Relaxed surfaces of Na2BiCu4O8 (Ibam)

Miller indices refer to the conventional cell with roughly a = 6.4 Å, b = 10.7 Å, c = 10.7 Å. A slab's termination, or an adsorbate's site, needn't be the most stable one. Unless it was free, the lattice is the bulk crystal's, which may come from another functional.

A (101) slab (4 Bi, 16 Cu, 8 Na and 32 O atoms), relaxed in r2SCAN with the first 28 atoms held:
60
Lattice="8.2258 0 0 1.223 8.1344 0 0 0 24.8668" pbc="T T F"
O 4.872 3.161 10.341
O 1.291 7.16 10.517
O 2.991 4.989 10.686
Cu 6.622 2.837 10.898
Cu 8.29 0.774 11.035
Bi 2.769 2.384 11.064
Cu 4.763 4.819 11.094
Na 8.713 5.035 11.064
Na 6.274 7.867 11.064
Cu 2.971 6.775 11.231
O 8.385 2.551 11.443
O 6.491 4.556 11.611
O 1.687 0.42 11.788
O 4.641 6.41 11.98
O 4.387 1.363 12.886
O 7.341 7.353 13.079
O 2.537 3.217 13.256
O 8.869 5.221 13.424
Cu 6.058 0.998 13.636
Na 8.542 2.738 13.803
Cu 4.266 2.954 13.773
Bi 6.26 5.389 13.803
Cu 8.964 6.998 13.832
Na 3.978 8.04 13.803
Cu 2.406 4.936 13.969
O 6.038 2.783 14.181
O 7.738 0.613 14.349
O 4.157 4.611 14.526
O 0.331 1.38 7.689
O 6.842 3.438 7.672
O 4.937 5.316 8.007
O 3.113 7.362 8.049
Na 4.785 2.672 8.167
Cu 8.544 3.148 8.171
Cu 2.007 1.028 8.292
Cu 6.715 5.103 8.311
Na 2.682 5.075 8.396
Cu 4.869 7.074 8.498
O 8.522 4.938 8.626
Bi 8.68 7.686 8.558
O 2.09 2.82 8.653
O 3.638 0.709 9.02
O 6.62 6.807 8.987
O 6.746 1.027 10.067
O 2.282 6.746 14.801
O 5.389 7.065 15.847
O 2.407 0.967 15.879
O 0.506 2.836 16.241
O 6.938 4.954 16.215
Bi 0.348 0.087 16.309
Cu 4.159 0.7 16.368
Na 6.346 2.698 16.471
Cu 2.312 2.671 16.556
Cu 7.021 6.746 16.575
Cu 8.71 4.625 16.697
Na 4.242 5.103 16.7
O 5.914 0.411 16.818
O 4.091 2.457 16.859
O 2.186 4.335 17.197
O 8.696 6.393 17.178

A (101) slab with O added as an adsorbate (4 Bi, 16 Cu, 8 Na and 33 O atoms, net moment 1.3 μB), relaxed in r2SCAN with the first 30 atoms held:
61
Lattice="8.2258 0 0 1.223 8.1344 0 0 0 24.8668" pbc="T T F"
O 0.331 1.38 6.439
O 6.842 3.438 6.422
O 4.937 5.316 6.757
O 3.113 7.362 6.799
Na 4.785 2.672 6.917
Cu 8.544 3.148 6.921
Cu 2.007 1.028 7.042
Na 2.682 5.075 7.146
Cu 6.715 5.103 7.061
Cu 4.869 7.074 7.248
Bi 8.68 7.686 7.308
O 2.09 2.82 7.403
O 8.522 4.938 7.376
O 6.62 6.807 7.737
O 3.638 0.709 7.77
O 6.746 1.027 8.817
O 4.872 3.161 9.091
O 1.291 7.16 9.267
O 2.991 4.989 9.436
Cu 6.622 2.837 9.648
Cu 8.29 0.774 9.785
Bi 2.769 2.384 9.814
Cu 4.763 4.819 9.844
Na 8.713 5.035 9.814
Na 6.274 7.867 9.814
Cu 2.971 6.775 9.981
O 8.385 2.551 10.193
O 6.491 4.556 10.361
O 1.687 0.42 10.538
O 4.641 6.41 10.73
O 4.391 1.321 11.557
O 7.364 7.321 11.758
O 2.59 3.207 11.953
O 8.908 5.196 12.209
Cu 6.072 0.949 12.277
Cu 4.306 2.9 12.483
Na 4.043 7.915 12.483
Na 0.415 2.618 12.551
Cu 8.956 6.985 12.574
Bi 6.301 5.308 12.665
O 6.082 2.703 12.833
Cu 2.444 4.913 12.753
O 7.699 0.597 12.969
O 4.228 4.561 13.23
O 2.284 6.647 13.465
O 5.571 6.925 14.275
O 2.484 0.899 14.385
O 0.589 2.784 14.852
O 6.987 4.813 14.889
Cu 4.171 0.527 15.009
Na 6.527 2.361 15.142
Cu 2.376 2.555 15.144
Cu 7.083 6.618 15.264
Cu 8.756 4.498 15.409
O 4.151 2.291 15.454
Bi 2.086 7.764 15.482
O 5.847 0.234 15.607
Na 4.344 4.99 15.645
O 2.242 4.2 15.826
O 8.678 6.21 16.026
O 3.634 6.959 16.396

A (101) slab with O added as an adsorbate (4 Bi, 16 Cu, 8 Na and 33 O atoms, net moment 0.4 μB), relaxed in r2SCAN with the first 30 atoms held:
61
Lattice="8.2258 0 0 1.223 8.1344 0 0 0 24.8668" pbc="T T F"
O 0.331 1.38 6.439
O 6.842 3.438 6.422
O 4.937 5.316 6.757
O 3.113 7.362 6.799
Na 4.785 2.672 6.917
Cu 8.544 3.148 6.921
Cu 2.007 1.028 7.042
Na 2.682 5.075 7.146
Cu 6.715 5.103 7.061
Cu 4.869 7.074 7.248
Bi 8.68 7.686 7.308
O 2.09 2.82 7.403
O 8.522 4.938 7.376
O 6.62 6.807 7.737
O 3.638 0.709 7.77
O 6.746 1.027 8.817
O 4.872 3.161 9.091
O 1.291 7.16 9.267
O 2.991 4.989 9.436
Cu 6.622 2.837 9.648
Cu 8.29 0.774 9.785
Bi 2.769 2.384 9.814
Cu 4.763 4.819 9.844
Na 8.713 5.035 9.814
Na 6.274 7.867 9.814
Cu 2.971 6.775 9.981
O 8.385 2.551 10.193
O 6.491 4.556 10.361
O 1.687 0.42 10.538
O 4.641 6.41 10.73
O 4.408 1.396 11.544
O 2.583 3.21 11.915
O 7.274 7.346 11.925
O 8.813 5.225 12.2
Cu 6.069 1.021 12.402
Na 4.092 7.983 12.441
Cu 4.303 2.978 12.456
Bi 6.395 5.165 12.531
Na 0.472 2.547 12.567
Cu 8.906 7.008 12.62
Cu 2.416 4.942 12.719
O 6.104 2.86 12.862
O 4.214 4.633 13.199
O 7.726 0.569 13.285
O 2.301 6.743 13.43
O 2.361 1.209 14.321
O 8.652 2.987 14.916
O 5.019 7.202 14.854
O 6.778 5.017 15.04
Cu 4.007 0.886 15.113
Bi 1.927 7.997 15.142
Na 6.407 2.588 15.183
Cu 2.22 2.839 15.164
Cu 8.571 4.731 15.434
O 4.013 2.627 15.491
Na 4.305 4.827 15.519
Cu 6.821 6.835 15.455
O 5.653 0.496 15.722
O 2.07 4.473 15.863
O 8.558 6.488 15.875
O 4.003 6.996 15.853

A (101) slab with O added as an adsorbate (4 Bi, 16 Cu, 8 Na and 33 O atoms, net moment 0.2 μB), relaxed in r2SCAN with the first 30 atoms held:
61
Lattice="8.2258 0 0 1.223 8.1344 0 0 0 24.8668" pbc="T T F"
O 0.331 1.38 6.439
O 6.842 3.438 6.422
O 4.937 5.316 6.757
O 3.113 7.362 6.799
Na 4.785 2.672 6.917
Cu 8.544 3.148 6.921
Cu 2.007 1.028 7.042
Na 2.682 5.075 7.146
Cu 6.715 5.103 7.061
Cu 4.869 7.074 7.248
Bi 8.68 7.686 7.308
O 2.09 2.82 7.403
O 8.522 4.938 7.376
O 6.62 6.807 7.737
O 3.638 0.709 7.77
O 6.746 1.027 8.817
O 4.872 3.161 9.091
O 1.291 7.16 9.267
O 2.991 4.989 9.436
Cu 6.622 2.837 9.648
Cu 8.29 0.774 9.785
Bi 2.769 2.384 9.814
Cu 4.763 4.819 9.844
Na 8.713 5.035 9.814
Na 6.274 7.867 9.814
Cu 2.971 6.775 9.981
O 8.385 2.551 10.193
O 6.491 4.556 10.361
O 1.687 0.42 10.538
O 4.641 6.41 10.73
O 4.365 1.415 11.531
O 2.548 3.233 11.919
O 7.288 7.367 11.898
O 8.79 5.229 12.219
Cu 6.023 1.032 12.431
Cu 4.279 2.996 12.443
Na 0.418 2.538 12.491
Bi 6.345 5.248 12.504
Na 4.103 7.979 12.514
Cu 8.903 7.013 12.63
Cu 2.399 4.968 12.692
O 6.071 2.879 12.873
O 4.188 4.655 13.174
O 7.71 0.57 13.365
O 2.293 6.735 13.418
O 2.267 1.315 14.357
O 5.036 7.287 14.766
O 8.602 3.113 14.857
O 6.712 5.141 15.019
Cu 2.207 2.999 15.134
Cu 3.88 0.932 15.153
Na 6.125 2.753 15.216
Bi 1.798 8.129 15.154
Na 4.208 5.179 15.4
Cu 6.707 6.954 15.394
Cu 8.501 4.91 15.453
O 3.919 2.714 15.559
O 5.51 0.57 15.782
O 2.042 4.668 15.793
O 8.175 2.184 15.865
O 8.41 6.654 15.924

A (101) slab with O2H added as an adsorbate (4 Bi, 16 Cu, 1 H, 8 Na and 34 O atoms, net moment 0.7 μB), relaxed in r2SCAN with the first 30 atoms held:
63
Lattice="8.2258 0 0 1.223 8.1344 0 0 0 24.8668" pbc="T T F"
O 0.331 1.38 6.439
O 6.842 3.438 6.422
O 4.937 5.316 6.757
O 3.113 7.362 6.799
Na 4.785 2.672 6.917
Cu 8.544 3.148 6.921
Cu 2.007 1.028 7.042
Na 2.682 5.075 7.146
Cu 6.715 5.103 7.061
Cu 4.869 7.074 7.248
Bi 8.68 7.686 7.308
O 2.09 2.82 7.403
O 8.522 4.938 7.376
O 6.62 6.807 7.737
O 3.638 0.709 7.77
O 6.746 1.027 8.817
O 4.872 3.161 9.091
O 1.291 7.16 9.267
O 2.991 4.989 9.436
Cu 6.622 2.837 9.648
Cu 8.29 0.774 9.785
Bi 2.769 2.384 9.814
Cu 4.763 4.819 9.844
Na 8.713 5.035 9.814
Na 6.274 7.867 9.814
Cu 2.971 6.775 9.981
O 8.385 2.551 10.193
O 6.491 4.556 10.361
O 1.687 0.42 10.538
O 4.641 6.41 10.73
O 4.443 1.3 11.586
O 7.387 7.343 11.755
O 2.617 3.149 11.944
O 8.864 5.199 12.212
Cu 6.115 0.962 12.301
Cu 4.336 2.897 12.473
Na 4.054 7.937 12.501
Na 0.437 2.636 12.552
Bi 6.345 5.288 12.557
Cu 8.968 6.985 12.569
O 6.12 2.723 12.842
Cu 2.448 4.9 12.759
O 7.748 0.595 13.019
O 4.267 4.549 13.206
O 2.274 6.697 13.518
O 5.536 6.974 14.37
O 2.492 0.891 14.493
O 0.602 2.77 14.914
O 7.001 4.829 14.901
Cu 4.214 0.57 15.036
Na 6.502 2.457 15.154
Cu 2.392 2.562 15.233
Cu 7.086 6.635 15.253
Bi 1.894 7.892 15.328
Cu 8.764 4.51 15.415
O 4.167 2.324 15.527
Na 4.408 4.988 15.471
O 5.913 0.268 15.567
O 2.249 4.222 15.91
O 8.699 6.241 15.981
O 3.463 6.872 16.411
H 2.517 5.419 17.193
O 2.877 6.25 17.58

A (101) slab (4 Bi, 16 Cu, 8 Na and 32 O atoms, net moment 0.4 μB), relaxed in r2SCAN with the first 30 atoms held:
60
Lattice="8.2258 0 0 1.223 8.1344 0 0 0 24.8668" pbc="T T F"
O 0.331 1.38 6.439
O 6.842 3.438 6.422
O 4.937 5.316 6.757
O 3.113 7.362 6.799
Na 4.785 2.672 6.917
Cu 8.544 3.148 6.921
Cu 2.007 1.028 7.042
Na 2.682 5.075 7.146
Cu 6.715 5.103 7.061
Cu 4.869 7.074 7.248
Bi 8.68 7.686 7.308
O 2.09 2.82 7.403
O 8.522 4.938 7.376
O 6.62 6.807 7.737
O 3.638 0.709 7.77
O 6.746 1.027 8.817
O 4.872 3.161 9.091
O 1.291 7.16 9.267
O 2.991 4.989 9.436
Cu 6.622 2.837 9.648
Cu 8.29 0.774 9.785
Bi 2.769 2.384 9.814
Cu 4.763 4.819 9.844
Na 8.713 5.035 9.814
Na 6.274 7.867 9.814
Cu 2.971 6.775 9.981
O 8.385 2.551 10.193
O 6.491 4.556 10.361
O 1.687 0.42 10.538
O 4.641 6.41 10.73
O 4.362 1.39 11.516
O 7.339 7.345 11.786
O 2.563 3.191 11.946
O 8.814 5.2 12.206
Cu 6.063 1.028 12.306
Cu 4.299 2.97 12.438
Na 8.62 2.682 12.525
Bi 6.362 5.249 12.506
Cu 8.944 6.994 12.537
Na 4.099 7.95 12.515
Cu 2.407 4.93 12.75
O 6.102 2.867 12.806
O 7.776 0.606 13.138
O 4.218 4.622 13.179
O 2.283 6.738 13.49
O 2.449 0.959 14.556
O 5.365 7.039 14.705
O 0.543 2.827 14.944
Bi 0.42 0.033 15.032
O 6.945 4.912 15.01
Cu 4.171 0.68 15.121
Na 6.407 2.629 15.122
Cu 2.355 2.668 15.218
Cu 7.022 6.714 15.346
Cu 8.731 4.606 15.419
Na 4.355 4.991 15.406
O 4.139 2.463 15.499
O 5.906 0.377 15.594
O 2.235 4.345 15.827
O 8.716 6.366 15.895
